Relaxed surfaces of CaBaCs4H8 (Cmmm)

Miller indices refer to the conventional cell with roughly a = 15.8 Å, b = 6.8 Å, c = 6.8 Å. A slab's termination, or an adsorbate's site, needn't be the most stable one. Unless it was free, the lattice is the bulk crystal's, which may come from another functional.

A (100) slab (2 Ba, 2 Ca, 8 Cs and 16 H atoms), relaxed in r2SCAN:
28
Lattice="6.8117 0 0 0 6.8257 0 0 0 29.5288" pbc="T T F"
H 0 3.413 8.173
Cs 0 0 8.472
H 3.406 0 8.494
Cs 3.406 3.413 8.458
Ca 3.406 0 10.811
H 1.81 1.594 10.802
H 5.002 1.594 10.802
Ba 0 3.413 10.803
H 1.81 5.232 10.802
H 5.002 5.232 10.802
Cs 3.406 3.413 13.094
Cs 0 0 13.186
H 3.406 0 13.167
H 0 3.413 13.432
H 3.406 3.413 16.097
Cs 3.406 0 16.343
H 0 0 16.361
Cs 0 3.413 16.435
Ca 0 0 18.718
H 1.596 1.594 18.727
H 5.216 1.594 18.727
Ba 3.406 3.413 18.726
H 1.596 5.232 18.727
H 5.216 5.232 18.727
H 0 0 21.035
Cs 3.406 0 21.057
Cs 0 3.413 21.07
H 3.406 3.413 21.355

A (011) slab (5 Ba, 5 Ca, 20 Cs and 40 H atoms), relaxed in r2SCAN:
70
Lattice="9.6431 0 0 0 15.8121 0 0 0 26.3379" pbc="T T F"
H 9.638 0 8.12
Ba 2.421 7.906 8.24
H 4.836 0 8.419
H 4.984 7.906 8.45
H 9.476 7.906 8.399
Cs 2.471 2.328 8.513
Ca 7.225 7.906 8.5
Cs 2.471 13.484 8.513
Cs 7.175 2.46 8.564
H 7.209 5.591 8.583
H 7.209 10.221 8.583
Cs 7.175 13.352 8.564
H 2.455 5.322 8.671
H 2.455 10.49 8.671
Ba 0.002 0 10.74
Ca 4.83 0 10.731
H 4.826 2.341 10.717
H 9.641 2.61 10.699
Cs 0.025 5.662 10.731
H 7.238 7.906 10.657
Cs 0.025 10.15 10.731
H 9.641 13.202 10.699
H 4.826 13.471 10.717
H 2.575 0 10.76
H 7.08 0 10.771
Cs 4.811 5.616 10.759
H 2.424 7.906 10.816
Cs 4.811 10.197 10.759
H 4.821 0 13.002
Cs 7.247 2.308 13.169
Cs 2.426 2.417 13.169
H 7.247 5.273 13.169
H 2.426 5.565 13.169
H 0.182 7.906 13.181
Ca 2.426 7.906 13.169
H 4.669 7.906 13.156
Ba 7.247 7.906 13.169
H 2.426 10.247 13.169
H 7.247 10.539 13.169
Cs 2.426 13.395 13.169
Cs 7.247 13.504 13.169
H 0.03 0 13.336
H 2.427 7.906 15.522
Ca 0.021 0 15.607
H 2.276 0 15.578
Ba 4.849 0 15.598
H 7.415 0 15.567
H 0.025 2.341 15.621
H 4.853 2.61 15.639
Cs 0.04 5.616 15.579
Cs 4.826 5.662 15.607
Cs 4.826 10.15 15.607
Cs 0.04 10.197 15.579
H 4.853 13.202 15.639
H 0.025 13.471 15.621
H 7.257 7.906 15.681
H 2.397 5.322 17.667
H 2.397 10.49 17.667
Cs 2.38 2.328 17.825
Cs 7.319 2.46 17.773
H 7.286 5.591 17.755
Ca 7.27 7.906 17.838
H 7.286 10.221 17.755
Cs 7.319 13.352 17.773
Cs 2.38 13.484 17.825
H 0.015 0 17.919
H 5.019 7.906 17.939
H 9.51 7.906 17.888
Ba 2.431 7.906 18.098
H 4.856 0 18.218
